Relaxed structures from a DFT study of the reaction PH* → P* + H* (decomposition of an adsorbed fragment; the group's H moves to a surface Si atom that is two bonds from its site) bridging the two atoms of one dimer (Si and Si) on otherwise clean Si0.5Ge0.5(001)-2×1, strained to the lattice of Si (−2.0%)

They can include metastable forms and reference structures, such as a clean host or a free molecule. Learned potentials proposed many of the starting structures, and made any amorphous part.

A slab (Ge55H33PSi57), relaxed in r2SCAN+rVV10 with the first 64 atoms held:
146
Lattice="15.3748 0 0 0 15.3748 0 0 0 25" pbc="T T F"
H 1.922 0.803 6.033
H 5.766 0.766 6
H 9.609 0.803 6.033
H 13.453 0.766 6
H 1.922 3.04 6.033
H 9.609 3.04 6.033
H 5.766 3.078 6
H 13.453 3.078 6
H 1.922 4.647 6.033
H 5.766 4.647 6.033
H 9.609 4.61 6
H 13.453 4.61 6
H 1.922 6.884 6.033
H 5.766 6.884 6.033
H 9.609 6.921 6
H 13.453 6.921 6
H 1.922 8.453 6
H 5.766 8.453 6
H 9.609 8.453 6
H 13.453 8.491 6.033
H 13.453 10.728 6.033
H 1.922 10.765 6
H 5.766 10.765 6
H 9.609 10.765 6
H 1.922 12.335 6.033
H 5.766 12.335 6.033
H 9.609 12.297 6
H 13.453 12.335 6.033
H 1.922 14.571 6.033
H 5.766 14.571 6.033
H 9.609 14.609 6
H 13.453 14.571 6.033
Si 1.922 1.922 7.018
Ge 5.766 1.922 7.018
Si 9.609 1.922 7.018
Ge 13.453 1.922 7.018
Si 1.922 5.766 7.018
Si 5.766 5.766 7.018
Ge 9.609 5.766 7.018
Ge 13.453 5.766 7.018
Ge 1.922 9.609 7.018
Ge 5.766 9.609 7.018
Ge 9.609 9.609 7.018
Si 13.453 9.609 7.018
Si 1.922 13.453 7.018
Si 5.766 13.453 7.018
Ge 9.609 13.453 7.018
Si 13.453 13.453 7.018
Si 0 1.922 8.424
Ge 3.844 1.922 8.424
Si 7.687 1.922 8.424
Ge 11.531 1.922 8.424
Ge 0 5.766 8.424
Si 3.844 5.766 8.424
Ge 7.687 5.766 8.424
Ge 11.531 5.766 8.424
Ge 0 9.609 8.424
Si 3.844 9.609 8.424
Si 7.687 9.609 8.424
Si 11.531 9.609 8.424
Ge 0 13.453 8.424
Ge 3.844 13.453 8.424
Si 7.687 13.453 8.424
Si 11.531 13.453 8.424
Si 7.67 0 9.793
Si 15.322 0.026 9.811
Ge 7.671 3.82 9.839
Si 11.595 3.849 9.83
Ge 15.338 3.812 9.837
Si 3.889 3.864 9.782
Ge 3.83 7.689 9.817
Si 15.348 7.688 9.821
Ge 3.877 11.503 9.834
Si 7.696 11.53 9.765
Si 11.56 11.532 9.775
Si 15.365 11.533 9.817
Ge 7.674 7.713 9.857
Ge 11.533 7.718 9.85
Ge 11.545 15.342 9.861
Ge 3.837 15.372 9.873
Si 1.851 0.026 11.146
Ge 1.979 3.812 11.144
Si 1.871 7.716 11.14
Si 1.906 11.511 11.119
Si 9.62 11.539 11.069
Ge 9.663 3.824 11.18
Si 9.606 7.729 11.214
Si 9.562 15.361 11.162
Ge 5.735 3.822 11.307
Si 13.447 3.814 11.288
Ge 5.736 7.695 11.337
Ge 13.476 7.717 11.313
Ge 5.837 11.522 11.29
Ge 13.465 11.54 11.276
Ge 5.79 15.364 11.32
Si 13.469 15.368 11.293
Si 1.921 1.892 12.523
Si 9.56 1.885 12.516
Ge 1.917 5.788 12.532
Si 1.903 9.627 12.467
Si 9.635 9.677 12.473
Ge 1.907 13.446 12.493
Si 9.595 13.417 12.458
Ge 9.606 5.805 12.596
Si 13.453 1.91 12.668
Ge 13.516 5.727 12.74
Si 13.476 9.636 12.749
Si 13.493 13.477 12.711
Ge 5.727 1.908 12.822
Ge 5.731 5.749 12.788
Ge 5.75 9.621 12.817
Ge 5.792 13.428 12.812
Ge 0.039 1.859 14.039
Ge 11.47 1.979 14.006
Si 0.096 9.541 13.999
Si 7.834 9.635 14.03
Si 3.67 9.699 14.036
Ge 11.446 9.726 14.039
Ge 11.47 13.299 14
Ge 7.8 1.823 14.12
Si 3.687 1.989 14.077
Ge 11.531 5.754 14.13
Si 0.096 5.908 14.111
Si 3.744 13.27 14.081
Si 7.844 13.532 14.066
Si 0.047 13.565 14.07
Ge 3.754 5.627 14.214
Ge 7.73 5.767 14.157
Si 0.95 3.886 14.842
Si 2.794 7.688 14.812
Si 0.946 11.558 14.779
Si 8.786 11.573 14.853
Ge 2.853 15.304 14.882
Ge 10.504 15.322 14.868
Si 10.888 7.741 15.223
Si 10.832 3.839 15.326
Si 8.436 7.741 15.261
Ge 8.405 3.8 15.413
Si 0.565 7.76 15.517
Si 8.228 15.311 15.594
Ge 3.206 3.735 15.747
Ge 3.217 11.481 15.664
Ge 11.056 11.529 15.733
Ge 0.471 15.365 15.691
H 7.885 3.78 16.854
P 9.685 7.451 17.021
